Relaxed surfaces of Mg2SbInTe2 (P63mc)

Miller indices refer to the conventional cell with roughly a = 4.6 Å, c = 22.5 Å. A slab's termination, or an adsorbate's site, needn't be the most stable one. Unless it was free, the lattice is the bulk crystal's, which may come from another functional.

A (11-20) slab (10 In, 20 Mg, 10 Sb and 20 Te atoms), relaxed in r2SCAN+rVV10:
60
Lattice="7.9324 0 0 0 22.4693 0 0 0 23.4995" pbc="T T F"
Sb 2.386 2.986 6.804
Sb 5.547 14.221 6.804
Te 5.128 6.536 7.036
Te 0.07 10.279 7.025
Te 2.804 17.771 7.036
Te 7.862 21.513 7.025
Mg 2.271 0.333 7.659
In 4.827 3.82 7.748
Mg 7.48 7.726 7.732
Mg 5.662 11.568 7.659
In 3.105 15.055 7.748
Mg 0.453 18.96 7.732
In 1.38 3.652 9.345
In 6.552 14.886 9.345
Mg 3.985 7.453 9.391
Te 3.985 10.245 9.446
Mg 1.3 11.067 9.376
Mg 3.948 18.688 9.391
Te 3.947 21.48 9.446
Mg 6.633 22.302 9.376
Sb 6.659 2.677 9.478
Te 1.322 6.555 9.487
Sb 1.273 13.912 9.478
Te 6.61 17.789 9.487
Sb 2.596 2.77 11.75
In 5.279 3.613 11.75
Te 5.253 6.524 11.75
Mg 7.909 7.443 11.75
Te 0.004 10.233 11.75
Mg 5.28 11.169 11.75
Sb 5.337 14.004 11.75
In 2.654 14.848 11.75
Te 2.679 17.759 11.75
Mg 0.023 18.678 11.75
Te 7.929 21.468 11.75
Mg 2.653 22.404 11.75
Sb 6.659 2.677 14.021
Te 1.322 6.555 14.013
Sb 1.273 13.912 14.021
Te 6.61 17.789 14.013
Mg 3.985 7.453 14.109
Te 3.985 10.245 14.053
Mg 1.3 11.067 14.123
Mg 3.948 18.688 14.109
Te 3.947 21.48 14.053
Mg 6.633 22.302 14.123
In 1.38 3.652 14.154
In 6.552 14.886 14.154
Mg 2.271 0.333 15.84
In 4.827 3.82 15.752
Mg 7.48 7.726 15.767
Mg 5.662 11.568 15.84
In 3.105 15.055 15.752
Mg 0.453 18.96 15.767
Te 5.128 6.536 16.464
Te 0.07 10.279 16.474
Te 2.804 17.771 16.464
Te 7.862 21.513 16.474
Sb 2.386 2.986 16.695
Sb 5.547 14.221 16.695

A (10-10) slab (12 In, 24 Mg, 12 Sb and 24 Te atoms), relaxed in r2SCAN+rVV10:
72
Lattice="9.1595 0 0 0 22.4693 0 0 0 24.9165" pbc="T T F"
Te 0.048 6.69 6.857
Te 4.546 6.69 6.857
Sb 5.425 14.228 6.921
Sb 8.329 14.228 6.921
Mg 4.728 11.678 7.778
Mg 9.026 11.678 7.778
In 5.453 4.308 7.914
In 8.302 4.308 7.914
Mg 6.877 7.467 8.206
Te 2.297 21.464 8.197
Te 6.877 21.543 8.236
Mg 2.297 7.459 8.312
Te 2.297 10.348 8.373
Te 6.877 10.164 8.648
Mg 6.877 19.04 9.139
Mg 2.297 19.017 9.231
In 4.708 14.725 9.586
In 9.046 14.725 9.586
Mg 0.031 22.217 9.605
Mg 4.563 22.217 9.605
Sb 0.115 2.616 9.861
Sb 4.479 2.616 9.861
Te 4.611 17.682 9.956
Te 9.143 17.682 9.956
Te 6.877 6.409 10.89
Sb 2.297 13.958 10.896
Te 2.297 6.538 10.986
In 6.877 3.461 11.123
Mg 2.297 11.123 11.119
Sb 6.877 13.877 11.14
In 2.297 3.677 11.306
Mg 6.877 11.079 11.303
Mg 4.628 7.389 12.267
Mg 9.126 7.389 12.267
Te 0.052 21.399 12.351
Te 4.543 21.399 12.351
Te 0.052 10.165 12.52
Te 4.543 10.165 12.52
Mg 4.628 18.623 12.604
Mg 9.126 18.623 12.604
In 2.297 14.911 13.564
Mg 6.877 22.314 13.568
Sb 6.877 2.643 13.731
In 6.877 14.696 13.747
Mg 2.297 22.358 13.752
Te 2.297 17.773 13.884
Sb 2.297 2.723 13.974
Te 6.877 17.644 13.981
Te 4.611 6.448 14.914
Te 9.143 6.448 14.914
Sb 0.115 13.85 15.01
Sb 4.479 13.85 15.01
In 4.708 3.49 15.284
In 9.046 3.49 15.284
Mg 0.031 10.983 15.266
Mg 4.563 10.983 15.266
Mg 2.297 7.782 15.639
Mg 6.877 7.806 15.731
Te 6.877 21.399 16.223
Te 2.297 21.582 16.498
Te 6.877 10.309 16.635
Mg 2.297 18.694 16.558
Te 2.297 10.23 16.673
Mg 6.877 18.702 16.665
In 5.453 15.543 16.956
In 8.302 15.543 16.956
Mg 4.728 0.443 17.093
Mg 9.026 0.443 17.093
Sb 5.425 2.994 17.949
Sb 8.329 2.994 17.949
Te 0.048 17.924 18.014
Te 4.546 17.924 18.014

A (21-30) slab (14 In, 28 Mg, 14 Sb and 28 Te atoms), relaxed in r2SCAN+rVV10:
84
Lattice="12.1169 0 0 0 22.4693 0 0 0 24.8335" pbc="T T F"
Te 12.062 21.515 7.069
Sb 2.441 2.963 7.227
Te 2.852 17.849 7.6
Sb 5.606 14.207 7.93
Mg 0.427 19.052 7.932
Te 5.104 6.513 8.041
Mg 2.112 0.363 8.107
In 3.08 15.173 8.313
Te 7.735 21.548 8.386
Sb 10.305 2.915 8.638
In 4.609 3.793 8.645
Te 7.926 10.238 8.579
Mg 5.533 11.547 8.767
Mg 10.298 0.103 9.004
Mg 7.275 7.666 9.179
Te 10.4 17.716 9.152
In 0.757 3.762 9.389
Te 0.806 6.641 9.352
Mg 7.966 19.098 9.366
Sb 0.936 13.938 9.601
In 10.516 14.995 9.928
Mg 3.365 7.293 10.067
Te 3.591 10.158 10.2
Mg 3.517 18.715 10.174
Te 3.46 21.495 10.179
Mg 1.113 11.264 10.352
Mg 6.136 22.358 10.462
Sb 6.124 2.703 10.711
In 5.986 14.841 10.657
In 8.815 3.592 10.837
Te 6.066 17.747 10.806
Mg 8.642 11.008 11.129
Te 8.693 6.5 11.24
Mg 11.382 7.366 11.449
Sb 8.533 13.855 11.415
Te 11.181 21.457 11.558
Mg 11.287 18.688 11.703
Te 11.233 10.162 11.809
Sb 1.634 2.77 11.992
Mg 1.645 22.403 12.112
In 1.815 14.828 12.227
Te 1.767 17.737 12.167
In 4.243 3.594 12.606
Te 4.292 6.502 12.667
Mg 4.413 11.168 12.722
Sb 4.425 14.005 12.842
Te 6.942 21.397 13.025
Mg 6.888 7.453 13.13
Te 6.994 10.222 13.275
Sb 9.642 2.62 13.418
Mg 6.793 18.601 13.384
Te 9.482 17.735 13.594
Mg 9.533 22.243 13.705
Te 12.109 6.512 14.028
In 9.361 14.826 13.997
Sb 12.052 13.937 14.122
In 0.073 3.606 14.177
Mg 12.039 11.123 14.371
Mg 4.945 0.029 14.481
Te 2.467 21.393 14.633
Mg 2.542 7.481 14.66
Te 2.599 10.26 14.655
Mg 2.694 18.527 14.766
In 7.66 3.76 14.906
Sb 5.122 2.704 15.233
In 5.302 14.996 15.444
Mg 10.209 7.864 15.468
Te 5.253 17.876 15.481
Te 7.776 6.481 15.682
Mg 10.9 18.901 15.654
Mg 7.877 11.338 15.83
Mg 0.526 0.312 16.067
Sb 7.871 14.15 16.195
In 1.45 15.027 16.188
Te 10.249 21.473 16.254
Te 10.44 10.313 16.448
In 2.979 3.938 16.52
Mg 3.946 11.598 16.727
Te 0.954 17.748 16.793
Sb 0.453 2.972 16.904
Mg 5.632 7.818 16.902
Te 3.207 6.614 17.233
Sb 3.617 14.198 17.606
Te 6.113 10.28 17.765

A (11-21) slab (10 In, 20 Mg, 10 Sb and 20 Te atoms), relaxed in r2SCAN+rVV10 with the first 24 atoms held:
60
Lattice="7.9324 0 0 3.9662 22.5857 0 0 0 25.4378" pbc="T T F"
Te 5.288 6.114 10.587
Mg 7.932 7.025 10.68
Te 7.932 9.786 10.961
Mg 5.288 10.71 11.055
Sb 5.288 13.51 11.341
In 2.644 14.42 11.434
Te 10.576 17.291 11.726
Mg 7.932 18.201 11.819
Te 7.932 20.963 12.1
Mg 10.576 21.887 12.195
Sb 6.61 2.101 12.48
In 1.322 3.011 12.573
Te 1.322 5.882 12.865
Mg 3.966 6.792 12.958
Te 3.966 9.554 13.239
Mg 9.254 10.478 13.334
Sb 9.254 13.278 13.619
In 6.61 14.188 13.712
Te 6.61 17.059 14.004
Mg 3.966 17.969 14.097
Te 3.966 20.731 14.378
Mg 6.61 21.655 14.473
Sb 2.644 1.869 14.758
In 5.288 2.779 14.851
Te 10.691 17.648 6.989
Te 7.812 21.518 7.437
Sb 6.38 2.787 7.595
Mg 8.519 18.897 7.753
Mg 6.246 0.031 8.159
Te 1.149 6.369 8.236
In 0.867 3.579 8.627
Te 4.062 10.105 8.641
Sb 9.62 14.027 8.796
Mg 3.51 7.489 8.997
Mg 9.628 11.298 9.341
Mg 3.825 18.348 9.301
Te 6.601 17.563 9.45
In 7.166 14.799 9.707
Mg 6.587 22.018 9.827
Te 3.933 21.15 9.854
Sb 2.699 2.263 10.241
In 5.364 3.214 10.175
Te 5.313 5.696 15.115
Mg 7.982 6.564 15.295
Te 7.974 9.375 15.578
Mg 5.254 10.096 15.646
Sb 5.025 12.967 15.732
Mg 8.418 18.198 15.789
In 10.354 14.209 16.048
Mg 10.213 21.927 16.246
Te 10.755 16.954 16.45
In 0.81 2.827 16.586
Te 7.841 20.635 16.753
Mg 3.548 6.646 16.993
Sb 6.284 1.903 17.356
Mg 9.736 10.481 17.42
In 7.116 13.126 17.426
Te 1.172 5.46 17.576
Te 4.101 9.132 17.968
Sb 9.519 13.069 18.566
